Relaxed structures from a DFT study of interstitial F in amorphous Ga-Zn oxide (Ga:Zn = 1:5)

They can include metastable forms and reference structures, such as a clean host or a free molecule. Learned potentials proposed many of the starting structures, and made any amorphous part.

A periodic cell (FGa12O78Zn60, charge -1), relaxed in r2SCAN:
151
Lattice="12.4148 0 0 0 12.4148 0 0 0 12.4148" pbc="T T T"
Zn 11.03 8.319 0.195
Ga 0.365 11.45 0.257
Zn 9.104 5.999 0.752
Zn 10.657 1.42 0.905
O 1.622 4.786 0.943
O 9.291 7.896 1.043
Zn 5.406 0.262 1.215
O 4.606 5.247 1.213
O 10.958 5.065 1.294
O 0.074 7.903 1.335
Zn 7.556 9.442 1.287
O 3.547 0.597 1.391
O 5.949 8.227 1.401
O 9.723 12.184 1.594
Zn 6.774 3.33 1.66
O 7.593 5.161 1.672
Zn 0.438 6.129 1.707
O 6.329 11.05 1.85
O 6.788 1.445 1.966
Zn 6.016 6.38 2.004
Ga 3.029 5.012 2.139
O 0.63 11.225 2.102
Zn 0.425 9.318 2.527
Zn 2.718 11.73 2.531
Zn 7.85 12.159 2.515
O 11.34 2.124 2.662
Ga 11.191 3.995 2.83
Zn 5.279 9.722 2.839
O 2.41 6.541 2.943
Zn 9.413 8.224 2.938
Zn 0.209 0.618 3.088
O 8.521 10.088 3.089
Zn 10.289 11.074 3.224
O 3.616 3.713 3.341
O 3.486 10.177 3.294
O 0.224 4.861 3.544
Zn 8.242 4.897 3.544
O 10.965 9.26 3.534
O 1.974 0.708 3.748
O 6.713 3.671 3.792
O 5.28 6.091 3.898
Zn 6.653 1.692 4
O 9.815 3.912 4.043
O 8.469 6.817 3.955
O 8.324 0.712 4.241
Ga 3.103 2.062 4.155
Zn 10.108 1.535 4.258
Zn 0.874 6.646 4.339
O 0.982 8.661 4.331
Ga 5.093 4.247 4.441
O 11.32 12.255 4.36
Zn 3.556 6.838 4.478
O 6.173 9.021 4.501
O 4.823 1.61 4.62
Zn 6.676 7.165 4.787
Zn 2.56 9.675 4.859
Zn 7.888 9.906 4.92
Zn 0.897 4.141 5.235
Ga 11.723 8.845 5.16
O 11.509 7.037 5.414
O 2.224 2.836 5.594
Zn 9.53 6.966 5.579
O 2.149 5.789 5.671
O 3.559 8.231 5.842
Zn 0.11 11.701 5.837
Zn 10.366 3.908 5.972
Zn 5.079 9.373 6.062
O 10.028 2.045 6.218
O 4.781 4.265 6.227
O 8.954 8.707 6.237
Zn 8.41 0.689 6.337
O 1.75 10.601 6.406
O 7.93 11.127 6.417
Zn 4.999 1.071 6.462
O 5.025 11.331 6.508
O 6.856 6.578 6.62
O 11.568 10.02 6.557
O 12.132 4.206 6.757
O 9.672 5.495 6.817
Zn 2.97 4.345 6.921
O 0.255 0.767 6.999
O 6.794 1.534 6.977
Zn 2.521 7.128 7.121
Zn 1.796 1.818 7.232
Zn 11.811 6.117 7.169
Zn 9.714 10.325 7.263
Zn 3.202 11.372 7.354
Zn 5.399 5.622 7.49
O 3.431 0.872 7.579
Ga 11.051 1.264 7.605
Zn 8.072 5.287 7.611
Zn 7.656 8.112 7.591
Ga 6.514 11.124 7.6
Zn 0.75 9.503 7.713
O 0.765 7.495 7.811
O 6.081 9.242 7.803
O 9.793 12.361 7.765
O 3.734 6.132 8.245
O 1.963 3.481 8.37
Zn 6.669 2.671 8.494
O 6.73 4.684 8.729
Zn 0.051 3.931 8.869
O 11.616 5.771 9.136
O 11.374 2.184 9.209
O 3.683 10.884 9.23
O 8.315 7.311 9.273
O 9.643 9.987 9.267
O 6.951 11.693 9.262
Zn 4.963 9.376 9.408
Zn 8.875 11.873 9.387
Zn 4.043 0.39 9.487
O 5.032 2.115 9.525
Zn 3.26 2.906 9.681
Ga 0.323 7.317 9.735
O 0.77 9.271 9.65
F 12.2 11.872 9.793
O 7.939 2.354 10.038
Zn 9.997 6.46 9.971
Zn 3.543 6.651 10.071
Zn 11.408 10.014 10.133
Zn 7.135 6.046 10.195
Zn 8.3 9.047 10.324
Zn 9.836 1.886 10.369
Zn 0.406 1.254 10.516
O 2.389 1.264 10.468
Zn 2.41 9.931 10.533
O 1.654 6.445 10.684
O 11.172 7.847 10.732
O 3.762 8.479 10.719
O 6.387 9.172 10.741
Zn 6.29 1.684 10.981
O 0.349 3.721 10.964
O 3.428 4.305 11.047
O 9.491 0.14 11.05
O 5.472 6.271 11.096
Zn 6.566 11.074 11.171
O 8.812 5.497 11.261
Zn 8.193 3.685 11.456
Ga 1.712 4.806 11.519
O 5.436 0.106 11.629
Ga 4.986 4.688 11.93
Zn 5.27 8.124 11.986
O 1.996 11.083 11.982
Zn 2.958 0.406 12.059
O 6.302 3.41 12.116
Zn 11.335 4.016 12.123
O 8.28 10.236 12.062
O 9.864 2.804 12.178
O 11.298 10.355 12.188
O 12.267 0.785 12.383
Ga 9.703 11.338 12.35

A periodic cell (FGa12O78Zn60, charge -1), relaxed in HSE06:
151
Lattice="12.4148 0 0 0 12.4148 0 0 0 12.4148" pbc="T T T"
Zn 11.048 8.312 0.197
Ga 0.363 11.444 0.262
Zn 9.102 5.996 0.741
Zn 10.657 1.414 0.907
O 1.637 4.787 0.94
O 9.312 7.883 1.038
Zn 5.411 0.269 1.225
O 4.61 5.242 1.217
O 10.965 5.053 1.293
O 0.095 7.894 1.328
Zn 7.541 9.47 1.297
O 3.552 0.595 1.394
O 5.945 8.238 1.401
O 9.721 12.178 1.586
Zn 6.749 3.345 1.666
O 7.595 5.168 1.674
Zn 0.436 6.115 1.708
O 6.332 11.063 1.877
O 6.789 1.46 1.971
Zn 6.015 6.39 2
Ga 3.034 5.014 2.139
O 0.629 11.22 2.099
Zn 0.44 9.305 2.522
Zn 2.718 11.743 2.541
Zn 7.856 12.179 2.516
O 11.337 2.128 2.661
Ga 11.192 3.993 2.829
O 2.413 6.534 2.947
Zn 9.414 8.223 2.926
Zn 5.272 9.732 2.853
Zn 0.209 0.619 3.086
O 8.529 10.081 3.092
Zn 10.298 11.065 3.212
O 3.624 3.719 3.34
O 3.48 10.187 3.304
O 0.217 4.868 3.54
Zn 8.249 4.899 3.538
O 10.971 9.253 3.525
O 1.973 0.734 3.734
O 6.706 3.685 3.792
O 5.283 6.104 3.899
Zn 6.651 1.709 3.997
O 9.822 3.919 4.038
O 8.473 6.818 3.959
O 8.32 0.719 4.245
Ga 3.112 2.07 4.152
Zn 10.112 1.525 4.266
Zn 0.876 6.646 4.347
O 0.98 8.658 4.33
Ga 5.094 4.268 4.435
O 11.323 12.252 4.351
Zn 3.556 6.842 4.477
O 6.175 9.023 4.509
O 4.818 1.592 4.61
Zn 6.685 7.169 4.788
Zn 2.552 9.672 4.865
Zn 7.89 9.904 4.923
Ga 11.722 8.844 5.147
Zn 0.898 4.146 5.229
O 11.509 7.045 5.417
O 2.226 2.842 5.583
Zn 9.534 6.965 5.583
O 2.15 5.788 5.669
O 3.557 8.237 5.841
Zn 0.099 11.703 5.85
Zn 10.368 3.909 5.969
Zn 5.089 9.361 6.074
O 10.031 2.047 6.22
O 4.779 4.271 6.214
O 8.949 8.703 6.241
Zn 8.407 0.691 6.341
Zn 5.003 1.051 6.447
O 1.746 10.601 6.411
O 7.932 11.124 6.423
O 11.565 10.014 6.542
O 5.028 11.32 6.519
O 6.846 6.582 6.623
O 12.134 4.209 6.749
O 9.667 5.49 6.815
Zn 2.97 4.34 6.91
O 0.247 0.777 6.997
O 6.789 1.532 6.978
Zn 2.528 7.121 7.118
Zn 1.797 1.821 7.217
Zn 11.816 6.115 7.167
Zn 9.715 10.321 7.263
Zn 3.204 11.368 7.355
Zn 5.398 5.605 7.495
O 3.426 0.867 7.565
Ga 11.047 1.27 7.607
Zn 8.058 5.291 7.588
Zn 7.653 8.109 7.596
Ga 6.52 11.114 7.6
Zn 0.74 9.493 7.705
O 0.773 7.493 7.811
O 6.082 9.243 7.812
O 9.794 12.366 7.763
O 3.739 6.138 8.246
O 1.967 3.477 8.364
Zn 6.664 2.656 8.505
O 6.736 4.677 8.724
Zn 0.053 3.93 8.872
O 11.616 5.776 9.131
O 11.371 2.182 9.21
O 3.674 10.887 9.232
O 8.309 7.313 9.282
O 9.64 9.979 9.266
O 6.956 11.684 9.257
Zn 4.962 9.393 9.419
Zn 8.881 11.862 9.382
Zn 4.016 0.401 9.467
O 5.02 2.116 9.526
O 0.762 9.263 9.642
Zn 3.247 2.911 9.699
Ga 0.322 7.314 9.73
F 12.207 11.863 9.787
O 7.933 2.346 10.047
Zn 9.996 6.469 9.969
Zn 3.539 6.65 10.072
Zn 11.405 10 10.142
Zn 7.14 6.03 10.191
Zn 8.289 9.049 10.332
Zn 9.83 1.879 10.374
Zn 0.41 1.23 10.517
O 2.393 1.263 10.479
Zn 2.401 9.921 10.532
O 1.649 6.448 10.683
O 11.179 7.843 10.731
O 3.759 8.476 10.715
O 6.379 9.192 10.752
O 9.505 0.126 11.042
Zn 6.264 1.701 10.989
O 0.354 3.739 10.965
O 3.429 4.321 11.049
O 5.481 6.272 11.103
Zn 6.573 11.093 11.167
O 8.817 5.482 11.254
Zn 8.194 3.672 11.461
Ga 1.714 4.816 11.522
O 5.44 0.112 11.645
Ga 4.984 4.699 11.932
Zn 5.267 8.13 11.982
O 1.985 11.076 11.979
Zn 2.969 0.379 12.063
O 6.297 3.423 12.119
Zn 11.333 4.008 12.119
O 8.28 10.242 12.069
O 9.868 2.796 12.177
O 11.297 10.355 12.192
Ga 9.705 11.334 12.346
O 12.264 0.774 12.385
